Relaxed crystal structures

Ba2HfTiO6 (P4mm), relaxed in HSE06:
{"group": "P4mm", "cell": {"a": 5.735, "c": 4.177}, "sites": [["Ba", "2c", 0.5, 0, 0], ["Hf", "1a", 0, 0, 0.4898], ["Ti", "1b", 0.5, 0.5, 0.5292], ["O", "1a", 0, 0, 0.9859], ["O", "1b", 0.5, 0.5, 0.9561], ["O", "4d", 0.2575, 0.2575, 0.4804]]}

Ba2HfTiO6 (Fm-3m), relaxed in HSE06:
{"group": "Fm-3m", "cell": {"a": 8.145}, "sites": [["Ba", "8c", 0.25, 0.25, 0.25], ["Hf", "4a", 0, 0, 0], ["Ti", "4b", 0.5, 0.5, 0.5], ["O", "24e", 0.2569, 0, 0]]}

Ti8O13 (R-3), relaxed in HSE06:
{"group": "R-3", "cell": {"a": 7.874, "c": 13.949}, "sites": [["Ti", "6c", 0, 0, 0.2712], ["Ti", "18f", 0.0139, 0.2428, 0.9158], ["O", "3a", 0, 0, 0], ["O", "18f", 0.0174, 0.2003, 0.1688], ["O", "18f", 0.0837, 0.2391, 0.6657]]}

HfO2 (Pbcn), relaxed in HSE06:
{"group": "Pbcn", "cell": {"a": 4.907, "b": 5.743, "c": 5.23}, "sites": [["Hf", "4c", 0, 0.1765, 0.25], ["O", "8d", 0.2756, 0.3922, 0.4216]]}
